Relaxed structures from a DFT study of ClF3 adsorbed on amorphous Al2O3 with 7.2 OH per nm²

They can include metastable forms and reference structures, such as a clean host or a free molecule. Learned potentials proposed many of the starting structures, and made any amorphous part.

A slab (Al36ClF3H14O61), relaxed in r2SCAN+rVV10 with the first 52 atoms held:
115
Lattice="10.3634 0 0 -0.0736 10.699 0 0 0 33" pbc="T T F"
H 0.559 4.656 5
H 9.607 0.713 5.199
H 5.632 10.403 5.731
O 0.467 5.129 5.829
O 9.748 10.666 5.761
H 9.216 6.821 6.071
O 5.081 10.394 6.52
H 5.85 3.325 6.611
H 1.074 0.032 6.696
O 8.667 6.339 6.703
O 9.895 2.857 6.856
O 7.309 9.059 6.923
O 7.394 1.112 7.008
O 5.21 2.731 7.013
O 2.407 3.369 7.13
Al 9.449 4.684 7.081
Al 1.776 5.05 7.104
O 2.843 6.349 7.106
Al 8.641 10.293 7.097
O 1.708 0.529 7.281
Al 1.059 2.227 7.485
Al 5.694 1.061 7.626
O 7.882 4.029 7.639
O 9.609 8.793 7.656
Al 5.698 9.097 7.78
Al 8.473 2.212 7.85
Al 8.071 7.673 7.858
O 3.776 9.044 8.201
Al 3.864 3.176 8.336
O 0.419 4.942 8.326
O 9.387 0.712 8.424
Al 3.141 7.388 8.432
O 4.031 1.361 8.509
O 6.329 7.542 8.528
Al 2.936 10.63 8.5
O 5.972 10.427 8.972
Al 6.879 4.149 9.114
O 0.801 2.328 9.245
O 5.134 4.168 9.174
Al 10.305 8.272 9.16
O 1.593 7.613 9.329
O 9.011 7.104 9.36
O 7.605 2.534 9.503
O 2.728 4.054 9.619
Al 0.226 0.58 9.739
O 4.096 6.629 9.674
Al 0.954 4.024 9.782
O 1.936 10.629 9.955
O 7.274 5.504 10.122
Al 5.875 6.843 10.183
O 9.971 9.604 10.252
Al 4.009 4.947 10.604
Al 5.893 10.119 10.643
Al 8.889 5.93 10.703
O 10.062 4.556 10.955
Al 8.015 1.818 11.09
Al 1.991 7.268 11.08
O 9.745 1.326 11.207
O 6.383 8.445 11.188
O 4.392 10.52 11.511
O 6.895 0.549 11.573
O 2.477 5.651 11.565
O 5.229 5.977 11.625
O 0.28 7.434 11.677
Al 2.551 10.41 11.683
O 4.517 3.566 11.765
Al 10.099 9.131 11.895
O 2.732 8.544 12.057
O 7.625 3.123 12.175
O 2.316 1.428 12.323
O 8.623 5.932 12.515
O 0.877 10.233 12.544
Al 0.392 1.22 12.712
Al 3.498 2.591 12.833
Al 6.011 3.331 12.782
Al 9.69 4.374 12.821
Al 7.073 8.5 12.87
Al 5.344 0.225 13.05
O 8.827 8.629 12.969
O 0.326 2.933 13.302
Al 2.28 5.354 13.307
Al 5.133 6.14 13.334
O 5.068 1.901 13.492
O 0.567 5.538 13.549
Al 9.968 7.052 13.473
H 1.252 3.254 13.648
O 2.651 3.751 13.802
O 6.494 7.146 13.804
O 6.614 9.98 13.776
O 9.385 0.945 13.913
O 6.049 4.713 13.913
O 3.485 6.598 13.861
Al 2.847 8.349 13.901
O 3.849 9.96 13.948
Al 7.644 5.627 14.106
O 0.996 8.091 14.235
O 8.658 4.13 14.34
Al 8.055 10.635 14.644
Al 9.124 2.502 14.895
O 8.863 6.737 14.937
H 0.662 8.668 14.937
H 3.94 10.228 14.886
H 8.595 7.596 15.332
O 7.593 1.514 15.382
O 8.663 9.39 15.695
O 3.056 8.44 15.772
H 6.925 1.67 16.052
H 2.727 7.664 16.242
O 10.145 2.475 16.263
F 4.881 10.401 16.379
H 0.238 3.254 16.574
Cl 4.939 8.553 16.591
H 8.344 9.385 16.601
F 4.969 6.802 16.711
F 6.49 8.654 17.352

A slab (Al36ClF3H14O61), relaxed in r2SCAN+rVV10 with the first 52 atoms held:
115
Lattice="10.3634 0 0 -0.0736 10.699 0 0 0 33" pbc="T T F"
H 0.559 4.656 5
H 9.607 0.713 5.199
H 5.632 10.403 5.731
O 0.467 5.129 5.829
O 9.748 10.666 5.761
H 9.216 6.821 6.071
O 5.081 10.394 6.52
H 5.85 3.325 6.611
H 1.074 0.032 6.696
O 8.667 6.339 6.703
O 9.895 2.857 6.856
O 7.309 9.059 6.923
O 7.394 1.112 7.008
O 5.21 2.731 7.013
O 2.407 3.369 7.13
Al 9.449 4.684 7.081
Al 1.776 5.05 7.104
O 2.843 6.349 7.106
Al 8.641 10.293 7.097
O 1.708 0.529 7.281
Al 1.059 2.227 7.485
Al 5.694 1.061 7.626
O 7.882 4.029 7.639
O 9.609 8.793 7.656
Al 5.698 9.097 7.78
Al 8.473 2.212 7.85
Al 8.071 7.673 7.858
O 3.776 9.044 8.201
Al 3.864 3.176 8.336
O 0.419 4.942 8.326
O 9.387 0.712 8.424
Al 3.141 7.388 8.432
O 4.031 1.361 8.509
O 6.329 7.542 8.528
Al 2.936 10.63 8.5
O 5.972 10.427 8.972
Al 6.879 4.149 9.114
O 0.801 2.328 9.245
O 5.134 4.168 9.174
Al 10.305 8.272 9.16
O 1.593 7.613 9.329
O 9.011 7.104 9.36
O 7.605 2.534 9.503
O 2.728 4.054 9.619
Al 0.226 0.58 9.739
O 4.096 6.629 9.674
Al 0.954 4.024 9.782
O 1.936 10.629 9.955
O 7.274 5.504 10.122
Al 5.875 6.843 10.183
O 9.971 9.604 10.252
Al 4.009 4.947 10.604
Al 5.911 10.127 10.64
Al 8.89 5.944 10.697
O 10.047 4.554 10.953
Al 8.058 1.808 11.093
Al 1.975 7.268 11.083
O 9.782 1.317 11.245
O 6.377 8.442 11.18
O 4.4 10.52 11.477
O 6.919 0.551 11.569
O 2.458 5.645 11.561
O 5.23 5.972 11.622
O 0.245 7.425 11.669
Al 2.558 10.392 11.687
O 4.511 3.575 11.767
Al 10.075 9.137 11.898
O 2.745 8.513 12.06
O 2.307 1.451 12.217
O 7.659 3.11 12.214
O 8.59 5.935 12.51
O 0.897 10.194 12.526
Al 0.47 1.171 12.808
Al 3.469 2.586 12.802
Al 6.007 3.333 12.765
Al 9.642 4.374 12.792
Al 7.037 8.499 12.859
Al 5.281 0.229 13.039
O 8.789 8.641 12.976
Al 2.241 5.352 13.3
Al 5.097 6.137 13.325
O 0.231 2.915 13.367
O 5.059 1.916 13.486
O 0.522 5.513 13.537
Al 9.942 7.048 13.466
H 1.191 3.259 13.663
O 2.567 3.721 13.766
O 6.461 7.145 13.803
O 6.539 9.97 13.773
O 3.745 10.078 13.847
O 9.307 0.896 13.881
O 6.029 4.711 13.91
O 3.461 6.557 13.878
Al 2.82 8.349 13.934
Al 7.609 5.65 14.087
O 0.955 8.046 14.191
O 8.623 4.165 14.367
Al 7.97 10.627 14.621
F 1.441 0.916 14.677
Al 9.06 2.491 14.701
H 3.597 10.334 14.773
O 8.826 6.747 14.943
H 0.748 8.524 15.003
O 7.558 1.557 15.345
H 8.544 7.597 15.343
O 3.049 8.635 15.668
H 6.752 1.86 15.766
O 8.458 9.412 15.764
O 10.062 2.575 16.218
F 3.329 1.466 16.28
Cl 1.691 1.958 16.256
H 2.909 7.914 16.28
H 10.164 3.479 16.541
H 8.637 9.642 16.676
F 1.901 2.897 17.67

A slab (Al36ClF3H14O61), relaxed in r2SCAN+rVV10 with the first 52 atoms held:
115
Lattice="10.3634 0 0 -0.0736 10.699 0 0 0 33" pbc="T T F"
H 0.559 4.656 5
H 9.607 0.713 5.199
H 5.632 10.403 5.731
O 0.467 5.129 5.829
O 9.748 10.666 5.761
H 9.216 6.821 6.071
O 5.081 10.394 6.52
H 5.85 3.325 6.611
H 1.074 0.032 6.696
O 8.667 6.339 6.703
O 9.895 2.857 6.856
O 7.309 9.059 6.923
O 7.394 1.112 7.008
O 5.21 2.731 7.013
O 2.407 3.369 7.13
Al 9.449 4.684 7.081
Al 1.776 5.05 7.104
O 2.843 6.349 7.106
Al 8.641 10.293 7.097
O 1.708 0.529 7.281
Al 1.059 2.227 7.485
Al 5.694 1.061 7.626
O 7.882 4.029 7.639
O 9.609 8.793 7.656
Al 5.698 9.097 7.78
Al 8.473 2.212 7.85
Al 8.071 7.673 7.858
O 3.776 9.044 8.201
Al 3.864 3.176 8.336
O 0.419 4.942 8.326
O 9.387 0.712 8.424
Al 3.141 7.388 8.432
O 4.031 1.361 8.509
O 6.329 7.542 8.528
Al 2.936 10.63 8.5
O 5.972 10.427 8.972
Al 6.879 4.149 9.114
O 0.801 2.328 9.245
O 5.134 4.168 9.174
Al 10.305 8.272 9.16
O 1.593 7.613 9.329
O 9.011 7.104 9.36
O 7.605 2.534 9.503
O 2.728 4.054 9.619
Al 0.226 0.58 9.739
O 4.096 6.629 9.674
Al 0.954 4.024 9.782
O 1.936 10.629 9.955
O 7.274 5.504 10.122
Al 5.875 6.843 10.183
O 9.971 9.604 10.252
Al 4.009 4.947 10.604
Al 5.911 10.128 10.64
Al 8.89 5.944 10.697
O 10.047 4.553 10.953
Al 8.058 1.807 11.093
Al 1.974 7.268 11.083
O 9.783 1.318 11.245
O 6.377 8.441 11.179
O 4.4 10.519 11.479
O 6.923 0.549 11.567
O 2.457 5.645 11.561
O 5.23 5.972 11.622
O 0.244 7.425 11.668
Al 2.557 10.391 11.686
O 4.511 3.574 11.767
Al 10.074 9.137 11.898
O 2.744 8.512 12.061
O 2.307 1.45 12.218
O 7.658 3.108 12.214
O 8.589 5.935 12.51
O 0.896 10.193 12.526
Al 0.47 1.17 12.808
Al 3.469 2.585 12.802
Al 6.007 3.331 12.765
Al 9.642 4.374 12.792
Al 7.035 8.499 12.859
Al 5.276 0.226 13.043
O 8.788 8.642 12.976
Al 2.241 5.351 13.3
Al 5.096 6.137 13.325
O 0.23 2.914 13.369
O 5.058 1.915 13.485
O 0.521 5.513 13.537
Al 9.94 7.047 13.466
H 1.19 3.258 13.666
O 2.567 3.721 13.767
O 6.46 7.144 13.803
O 6.537 9.969 13.772
O 9.305 0.895 13.879
O 6.028 4.71 13.91
O 3.46 6.556 13.879
Al 2.818 8.347 13.935
O 3.744 10.075 13.852
Al 7.608 5.65 14.086
O 0.952 8.047 14.19
O 8.622 4.164 14.367
Al 7.969 10.626 14.618
F 1.437 0.912 14.678
Al 9.056 2.49 14.699
H 3.596 10.329 14.778
O 8.825 6.747 14.943
H 0.746 8.524 15.004
O 7.553 1.556 15.34
H 8.543 7.596 15.342
O 3.042 8.632 15.67
H 6.746 1.859 15.759
O 8.456 9.412 15.762
O 10.054 2.568 16.22
F 3.329 1.48 16.273
Cl 1.687 1.962 16.251
H 2.905 7.909 16.282
H 10.153 3.469 16.553
H 8.624 9.641 16.676
F 1.897 2.909 17.66

A slab (Al36ClF3H14O61), relaxed in r2SCAN+rVV10 with the first 52 atoms held:
115
Lattice="10.3634 0 0 -0.0736 10.699 0 0 0 33" pbc="T T F"
H 0.559 4.656 5
H 9.607 0.713 5.199
H 5.632 10.403 5.731
O 0.467 5.129 5.829
O 9.748 10.666 5.761
H 9.216 6.821 6.071
O 5.081 10.394 6.52
H 5.85 3.325 6.611
H 1.074 0.032 6.696
O 8.667 6.339 6.703
O 9.895 2.857 6.856
O 7.309 9.059 6.923
O 7.394 1.112 7.008
O 5.21 2.731 7.013
O 2.407 3.369 7.13
Al 9.449 4.684 7.081
Al 1.776 5.05 7.104
O 2.843 6.349 7.106
Al 8.641 10.293 7.097
O 1.708 0.529 7.281
Al 1.059 2.227 7.485
Al 5.694 1.061 7.626
O 7.882 4.029 7.639
O 9.609 8.793 7.656
Al 5.698 9.097 7.78
Al 8.473 2.212 7.85
Al 8.071 7.673 7.858
O 3.776 9.044 8.201
Al 3.864 3.176 8.336
O 0.419 4.942 8.326
O 9.387 0.712 8.424
Al 3.141 7.388 8.432
O 4.031 1.361 8.509
O 6.329 7.542 8.528
Al 2.936 10.63 8.5
O 5.972 10.427 8.972
Al 6.879 4.149 9.114
O 0.801 2.328 9.245
O 5.134 4.168 9.174
Al 10.305 8.272 9.16
O 1.593 7.613 9.329
O 9.011 7.104 9.36
O 7.605 2.534 9.503
O 2.728 4.054 9.619
Al 0.226 0.58 9.739
O 4.096 6.629 9.674
Al 0.954 4.024 9.782
O 1.936 10.629 9.955
O 7.274 5.504 10.122
Al 5.875 6.843 10.183
O 9.971 9.604 10.252
Al 4.009 4.947 10.604
Al 5.878 10.116 10.64
Al 8.891 5.926 10.707
O 10.075 4.561 10.96
Al 8.001 1.816 11.096
Al 1.996 7.279 11.077
O 9.723 1.311 11.201
O 6.369 8.451 11.196
O 4.379 10.537 11.504
O 6.864 0.552 11.585
O 2.482 5.655 11.567
O 5.234 5.976 11.618
O 0.3 7.448 11.685
Al 2.544 10.412 11.684
O 4.486 3.608 11.82
Al 10.1 9.147 11.9
O 2.757 8.536 12.062
O 7.591 3.115 12.177
O 2.298 1.446 12.297
O 8.636 5.935 12.513
O 0.892 10.243 12.53
Al 0.361 1.229 12.722
Al 3.499 2.553 12.805
Al 6.008 3.339 12.823
Al 9.715 4.361 12.842
Al 7.079 8.519 12.879
O 8.827 8.613 12.948
Al 5.365 0.233 13.031
Al 2.264 5.394 13.296
Al 5.154 6.152 13.32
O 0.224 2.896 13.357
O 5.046 1.903 13.498
Al 9.97 7.068 13.467
O 0.57 5.54 13.562
H 1.61 3.341 13.84
O 2.575 3.718 13.809
O 6.502 7.154 13.802
O 6.609 9.989 13.796
O 9.398 0.848 13.931
O 6.042 4.729 13.936
O 3.503 6.563 13.879
Al 2.858 8.347 13.901
O 3.853 9.98 13.934
Al 7.664 5.642 14.106
O 1.027 8.069 14.222
O 8.652 4.165 14.351
Al 8.019 10.666 14.707
Al 9.229 2.513 14.782
O 8.867 6.777 14.939
H 3.903 10.26 14.868
H 0.807 8.317 15.141
O 7.585 1.61 15.293
H 8.567 7.625 15.341
O 3.169 8.408 15.738
O 8.403 9.398 15.817
H 7.068 1.831 16.069
O 10.142 2.422 16.232
H 2.948 7.622 16.25
H 9.146 9.504 16.419
F 3.777 0.204 16.571
H 0.104 3.19 16.695
Cl 2.214 9.937 16.783
F 0.701 8.875 16.851
F 1.538 0.459 17.656

A slab (Al36ClF3H14O61), relaxed in r2SCAN+rVV10 with the first 52 atoms held:
115
Lattice="10.3634 0 0 -0.0736 10.699 0 0 0 33" pbc="T T F"
H 0.559 4.656 5
H 9.607 0.713 5.199
H 5.632 10.403 5.731
O 0.467 5.129 5.829
O 9.748 10.666 5.761
H 9.216 6.821 6.071
O 5.081 10.394 6.52
H 5.85 3.325 6.611
H 1.074 0.032 6.696
O 8.667 6.339 6.703
O 9.895 2.857 6.856
O 7.309 9.059 6.923
O 7.394 1.112 7.008
O 5.21 2.731 7.013
O 2.407 3.369 7.13
Al 9.449 4.684 7.081
Al 1.776 5.05 7.104
O 2.843 6.349 7.106
Al 8.641 10.293 7.097
O 1.708 0.529 7.281
Al 1.059 2.227 7.485
Al 5.694 1.061 7.626
O 7.882 4.029 7.639
O 9.609 8.793 7.656
Al 5.698 9.097 7.78
Al 8.473 2.212 7.85
Al 8.071 7.673 7.858
O 3.776 9.044 8.201
Al 3.864 3.176 8.336
O 0.419 4.942 8.326
O 9.387 0.712 8.424
Al 3.141 7.388 8.432
O 4.031 1.361 8.509
O 6.329 7.542 8.528
Al 2.936 10.63 8.5
O 5.972 10.427 8.972
Al 6.879 4.149 9.114
O 0.801 2.328 9.245
O 5.134 4.168 9.174
Al 10.305 8.272 9.16
O 1.593 7.613 9.329
O 9.011 7.104 9.36
O 7.605 2.534 9.503
O 2.728 4.054 9.619
Al 0.226 0.58 9.739
O 4.096 6.629 9.674
Al 0.954 4.024 9.782
O 1.936 10.629 9.955
O 7.274 5.504 10.122
Al 5.875 6.843 10.183
O 9.971 9.604 10.252
Al 4.009 4.947 10.604
Al 5.93 10.136 10.639
Al 8.889 5.945 10.693
O 10.025 4.545 10.939
Al 8.092 1.8 11.091
Al 1.974 7.259 11.071
O 6.377 8.438 11.171
O 9.796 1.294 11.278
O 4.407 10.519 11.448
O 6.923 0.574 11.572
O 2.447 5.621 11.568
O 5.217 5.978 11.625
O 4.554 3.566 11.71
O 0.251 7.416 11.68
Al 2.559 10.398 11.708
Al 10.067 9.144 11.901
O 2.756 8.488 12.047
O 2.283 1.495 12.15
O 7.712 3.151 12.189
O 8.563 5.926 12.509
O 0.905 10.17 12.553
Al 3.511 2.55 12.671
Al 6.039 3.335 12.751
Al 9.498 4.301 12.758
Al 7.025 8.478 12.851
Al 5.239 0.223 13.029
Al 0.485 1.131 12.961
O 8.774 8.621 12.955
Al 2.203 5.414 13.299
Al 5.082 6.138 13.325
O 5.046 1.92 13.437
O 0.144 2.906 13.363
Al 9.927 7.005 13.449
O 0.487 5.435 13.526
O 3.546 10.206 13.723
H 0.902 3.264 13.849
O 2.8 3.797 13.801
O 6.445 7.135 13.813
O 6.458 9.928 13.751
O 9.214 0.9 13.923
O 5.998 4.703 13.9
O 3.446 6.563 13.883
Al 2.796 8.377 13.911
Al 7.586 5.651 14.119
O 0.966 7.974 14.199
O 8.548 4.146 14.379
H 3.147 10.667 14.48
F 1.441 1.107 14.566
Al 7.868 10.622 14.632
H 3.091 3.542 14.749
Al 8.903 2.469 14.82
O 8.821 6.753 14.935
H 0.823 8.26 15.11
O 7.337 1.541 15.262
H 8.53 7.605 15.326
O 3.107 8.661 15.616
O 8.294 9.398 15.783
H 6.635 1.768 15.873
O 3.315 2.706 16.017
H 3.132 7.913 16.212
F 9.696 2.449 16.3
Cl 1.861 2.497 16.416
H 8.787 9.642 16.568
F 1.674 3.495 17.764
